Relaxed structures from a DFT study of CH2CH(CH2)O adsorbed on Ir(111)

They can include metastable forms and reference structures, such as a clean host or a free molecule. Learned potentials proposed many of the starting structures, and made any amorphous part.

A slab (C3H5Ir96O), relaxed in rev-vdW-DF2 with the first 64 atoms held:
105
Lattice="10.9144 0 0 -5.4572 9.4522 0 0 0 27.5" pbc="T T F"
Ir 1.364 0.788 6
Ir 4.093 0.788 6
Ir 6.822 0.788 6
Ir 9.55 0.788 6
Ir 0 3.151 6
Ir 2.729 3.151 6
Ir 5.457 3.151 6
Ir 8.186 3.151 6
Ir -1.364 5.514 6
Ir 1.364 5.514 6
Ir 4.093 5.514 6
Ir 6.822 5.514 6
Ir -2.729 7.877 6
Ir 0 7.877 6
Ir 2.729 7.877 6
Ir 5.457 7.877 6
Ir 0 0 8.228
Ir 2.729 0 8.228
Ir 5.457 0 8.228
Ir 8.186 0 8.228
Ir -1.364 2.363 8.228
Ir 1.364 2.363 8.228
Ir 4.093 2.363 8.228
Ir 6.822 2.363 8.228
Ir -2.729 4.726 8.228
Ir 0 4.726 8.228
Ir 2.729 4.726 8.228
Ir 5.457 4.726 8.228
Ir -4.093 7.089 8.228
Ir -1.364 7.089 8.228
Ir 1.364 7.089 8.228
Ir 4.093 7.089 8.228
Ir 0 1.575 10.456
Ir 2.729 1.575 10.456
Ir 5.457 1.575 10.456
Ir 8.186 1.575 10.456
Ir -1.364 3.938 10.456
Ir 1.364 3.938 10.456
Ir 4.093 3.938 10.456
Ir 6.822 3.938 10.456
Ir -2.729 6.301 10.456
Ir 0 6.301 10.456
Ir 2.729 6.301 10.456
Ir 5.457 6.301 10.456
Ir -4.093 8.665 10.456
Ir -1.364 8.665 10.456
Ir 1.364 8.665 10.456
Ir 4.093 8.665 10.456
Ir 1.364 0.788 12.684
Ir 4.093 0.788 12.684
Ir 6.822 0.788 12.684
Ir 9.55 0.788 12.684
Ir 0 3.151 12.684
Ir 2.729 3.151 12.684
Ir 5.457 3.151 12.684
Ir 8.186 3.151 12.684
Ir -1.364 5.514 12.684
Ir 1.364 5.514 12.684
Ir 4.093 5.514 12.684
Ir 6.822 5.514 12.684
Ir -2.729 7.877 12.684
Ir 0 7.877 12.684
Ir 2.729 7.877 12.684
Ir 5.457 7.877 12.684
Ir 6.849 2.337 14.935
Ir 9.533 2.337 14.934
Ir 1.358 2.357 14.892
Ir 4.108 2.357 14.897
Ir -2.723 4.72 14.895
Ir 0.006 4.725 14.894
Ir 2.734 4.737 14.893
Ir 5.461 4.724 14.898
Ir -4.091 7.09 14.893
Ir -1.354 7.09 14.893
Ir 1.376 7.101 14.909
Ir 4.095 7.1 14.907
Ir 0.022 9.445 14.915
Ir 5.445 9.441 14.915
Ir -2.725 9.451 14.902
Ir 2.734 9.443 14.956
Ir 0.051 1.585 17.067
Ir 2.738 1.576 17.08
Ir 5.426 1.586 17.07
Ir 1.377 3.937 17.077
Ir 4.097 3.937 17.077
Ir -1.345 3.956 17.075
Ir 6.824 3.959 17.075
Ir -2.715 6.294 17.079
Ir 0.003 6.29 17.076
Ir 2.741 6.276 17.069
Ir 5.475 6.289 17.076
Ir -4.063 8.655 17.077
Ir -1.371 8.653 17.076
Ir 8.196 1.598 17.164
Ir 1.345 8.644 17.175
Ir 4.134 8.64 17.176
O 8.202 1.454 19.121
C 1.479 8.833 19.277
C 4.007 8.834 19.277
H 0.586 9.365 19.639
H 4.9 9.368 19.637
C 8.2 0.142 19.665
H 1.49 7.824 19.72
H 3.998 7.827 19.723
H 8.2 0.297 20.768

A slab (C3H5Ir96O), relaxed in rev-vdW-DF2 with the first 64 atoms held:
105
Lattice="10.9144 0 0 -5.4572 9.4522 0 0 0 27.5" pbc="T T F"
Ir 1.364 0.788 6
Ir 4.093 0.788 6
Ir 6.822 0.788 6
Ir 9.55 0.788 6
Ir 0 3.151 6
Ir 2.729 3.151 6
Ir 5.457 3.151 6
Ir 8.186 3.151 6
Ir -1.364 5.514 6
Ir 1.364 5.514 6
Ir 4.093 5.514 6
Ir 6.822 5.514 6
Ir -2.729 7.877 6
Ir 0 7.877 6
Ir 2.729 7.877 6
Ir 5.457 7.877 6
Ir 0 0 8.228
Ir 2.729 0 8.228
Ir 5.457 0 8.228
Ir 8.186 0 8.228
Ir -1.364 2.363 8.228
Ir 1.364 2.363 8.228
Ir 4.093 2.363 8.228
Ir 6.822 2.363 8.228
Ir -2.729 4.726 8.228
Ir 0 4.726 8.228
Ir 2.729 4.726 8.228
Ir 5.457 4.726 8.228
Ir -4.093 7.089 8.228
Ir -1.364 7.089 8.228
Ir 1.364 7.089 8.228
Ir 4.093 7.089 8.228
Ir 0 1.575 10.456
Ir 2.729 1.575 10.456
Ir 5.457 1.575 10.456
Ir 8.186 1.575 10.456
Ir -1.364 3.938 10.456
Ir 1.364 3.938 10.456
Ir 4.093 3.938 10.456
Ir 6.822 3.938 10.456
Ir -2.729 6.301 10.456
Ir 0 6.301 10.456
Ir 2.729 6.301 10.456
Ir 5.457 6.301 10.456
Ir -4.093 8.665 10.456
Ir -1.364 8.665 10.456
Ir 1.364 8.665 10.456
Ir 4.093 8.665 10.456
Ir 1.364 0.788 12.684
Ir 4.093 0.788 12.684
Ir 6.822 0.788 12.684
Ir 9.55 0.788 12.684
Ir 0 3.151 12.684
Ir 2.729 3.151 12.684
Ir 5.457 3.151 12.684
Ir 8.186 3.151 12.684
Ir -1.364 5.514 12.684
Ir 1.364 5.514 12.684
Ir 4.093 5.514 12.684
Ir 6.822 5.514 12.684
Ir -2.729 7.877 12.684
Ir 0 7.877 12.684
Ir 2.729 7.877 12.684
Ir 5.457 7.877 12.684
Ir -1.354 2.357 14.892
Ir 1.373 2.362 14.896
Ir 4.105 2.375 14.894
Ir 6.83 2.363 14.903
Ir -2.726 4.726 14.89
Ir 0.01 4.724 14.892
Ir 2.742 4.734 14.912
Ir 5.465 4.766 14.944
Ir -1.36 7.084 14.901
Ir 1.378 7.081 14.908
Ir 4.094 7.078 14.921
Ir 6.81 7.074 14.908
Ir -2.73 9.44 14.895
Ir 0.018 9.445 14.889
Ir 2.757 9.428 14.929
Ir 5.458 9.432 14.905
Ir 0.021 1.584 17.079
Ir 2.745 1.561 17.079
Ir 5.465 1.56 17.078
Ir 8.213 1.558 17.076
Ir -1.348 3.923 17.083
Ir 1.365 3.914 17.075
Ir 4.097 3.883 17.065
Ir 6.866 3.907 17.073
Ir -2.689 6.285 17.078
Ir -0.008 6.284 17.076
Ir -4.024 8.68 17.052
Ir -1.342 8.661 17.077
Ir 1.348 8.674 17.069
Ir 4.071 8.676 17.133
Ir 2.688 6.281 17.164
Ir 5.502 6.22 17.329
O 4.956 7.75 18.775
C 5.186 5.547 19.328
C 2.86 6.516 19.268
H 4.689 4.571 19.458
H 2.236 7.363 19.588
C 4.304 6.732 19.651
H 6.156 5.548 19.843
H 2.479 5.604 19.755
H 4.402 7.12 20.684
